Relaxed surfaces of CoPtFe2 (P4/mmm)

Miller indices refer to the conventional cell with roughly a = 2.8 Å, c = 6.5 Å. A slab's termination, or an adsorbate's site, needn't be the most stable one. Unless it was free, the lattice is the bulk crystal's, which may come from another functional.

A (102) slab (10 Co, 20 Fe and 10 Pt atoms), relaxed in r2SCAN with the first 8 atoms held:
40
Lattice="2.8034 0 0 0 17.1089 0 0 0 22.8923" pbc="T T F"
Fe 1.402 0.184 11.345
Fe 1.402 8.739 11.345
Pt 0 2.44 11.446
Co 0 6.717 11.446
Pt 0 10.994 11.446
Co 0 15.271 11.446
Fe 1.402 4.695 11.548
Fe 1.402 13.25 11.548
Fe 1.402 4.199 7.089
Fe 1.402 12.753 7.089
Fe 1.402 0.122 7.214
Fe 1.402 8.676 7.214
Pt 0 6.469 7.302
Pt 0 15.024 7.302
Co 0 2.146 7.363
Co 0 10.701 7.363
Fe 1.402 2.003 9.259
Pt 0 4.239 9.285
Co 0 8.548 9.266
Fe 1.402 10.558 9.259
Pt 0 12.794 9.285
Co 0 17.102 9.266
Fe 1.402 6.513 9.462
Fe 1.402 15.067 9.462
Fe 1.402 6.921 13.431
Fe 1.402 15.475 13.431
Pt 0 0.64 13.607
Fe 1.402 2.876 13.633
Co 0 4.886 13.626
Pt 0 9.195 13.607
Fe 1.402 11.431 13.633
Co 0 13.441 13.626
Co 0 2.733 15.529
Co 0 11.288 15.529
Pt 0 6.965 15.59
Pt 0 15.519 15.59
Fe 1.402 4.758 15.678
Fe 1.402 13.312 15.678
Fe 1.402 0.68 15.803
Fe 1.402 9.235 15.803

A (101) slab (10 Co, 20 Fe and 10 Pt atoms), relaxed in r2SCAN with the first 14 atoms held:
40
Lattice="2.8034 0 0 0 14.0856 0 0 0 27.0787" pbc="T T F"
Fe 1.402 5.593 11.549
Fe 1.402 12.635 11.549
Co 0 3.695 12.253
Co 0 10.738 12.253
Fe 1.402 1.797 12.958
Fe 1.402 8.84 12.958
Pt 0 6.658 13.539
Pt 0 13.701 13.539
Fe 1.402 4.477 14.121
Fe 1.402 11.519 14.121
Co 0 2.579 14.825
Co 0 9.622 14.825
Fe 1.402 0.682 15.53
Fe 1.402 7.724 15.53
Co 0 6.161 7.314
Fe 1.402 4.264 7.705
Fe 1.402 10.993 8.039
Pt 0 8.833 8.302
Pt 0 2.152 8.384
Fe 1.402 13.993 8.799
Fe 1.402 6.724 9.077
Co 0 12.151 9.639
Co 0 4.773 9.679
Fe 1.402 10.058 10.235
Fe 1.402 2.888 10.413
Pt 0 0.661 10.911
Pt 0 7.874 11.009
Pt 0 5.443 16.069
Pt 0 12.657 16.168
Fe 1.402 10.429 16.665
Fe 1.402 3.259 16.843
Co 0 1.166 17.44
Co 0 8.544 17.399
Fe 1.402 6.593 18.001
Fe 1.402 13.41 18.28
Pt 0 11.166 18.694
Pt 0 4.485 18.777
Fe 1.402 2.325 19.039
Fe 1.402 9.054 19.373
Co 0 7.157 19.765

A (103) slab (14 Co, 28 Fe and 14 Pt atoms, net moment 0.7 μB), relaxed in r2SCAN with the first 24 atoms held:
56
Lattice="2.8034 0 0 0 21.2108 0 0 0 27.3329" pbc="T T F"
Fe 1.402 8.16 11.134
Fe 1.402 18.766 11.134
Pt 0 10.35 11.684
Pt 0 20.956 11.684
Fe 1.402 1.935 12.234
Fe 1.402 12.54 12.234
Co 0 3.936 12.538
Co 0 14.541 12.538
Fe 1.402 5.937 12.842
Fe 1.402 16.542 12.842
Pt 0 8.127 13.392
Pt 0 18.732 13.392
Fe 1.402 10.317 13.941
Fe 1.402 20.922 13.941
Co 0 1.713 14.245
Co 0 12.318 14.245
Fe 1.402 3.714 14.55
Fe 1.402 14.319 14.55
Pt 0 5.904 15.099
Pt 0 16.509 15.099
Fe 1.402 8.094 15.649
Fe 1.402 18.699 15.649
Co 0 10.095 15.953
Co 0 20.7 15.953
Fe 1.402 19.53 7.233
Co 0 0.261 7.642
Fe 1.402 2.328 7.751
Pt 0 4.49 8.422
Fe 1.402 6.653 8.762
Fe 1.402 17.045 8.851
Co 0 19.006 9.103
Co 0 8.58 9.298
Fe 1.402 10.583 9.449
Fe 1.402 21.008 9.488
Pt 0 1.965 9.929
Pt 0 12.722 10.066
Fe 1.402 14.851 10.432
Fe 1.402 4.15 10.554
Co 0 6.171 10.772
Co 0 16.783 10.807
Fe 1.402 12.11 16.223
Fe 1.402 1.492 16.294
Pt 0 3.649 16.815
Pt 0 14.303 16.85
Fe 1.402 16.483 17.316
Fe 1.402 5.754 17.356
Co 0 7.735 17.492
Co 0 18.451 17.703
Fe 1.402 20.553 17.932
Fe 1.402 9.649 17.992
Pt 0 11.79 18.355
Pt 0 1.42 18.477
Fe 1.402 13.924 19.038
Co 0 15.947 19.139
Fe 1.402 17.839 19.706
Pt 0 19.956 19.958

A (001) slab (2 Co, 4 Fe and 2 Pt atoms, net moment 0.3 μB), relaxed in r2SCAN with the first 4 atoms held:
8
Lattice="2.8034 0 0 0 2.8034 0 0 0 25.3714" pbc="T T F"
Co 0 0 10.34
Fe 1.402 1.402 11.801
Pt 0 0 13.571
Fe 1.402 1.402 15.341
Pt 0 0 7.194
Fe 1.402 1.402 8.837
Co 0 0 16.836
Fe 1.402 1.402 18.213
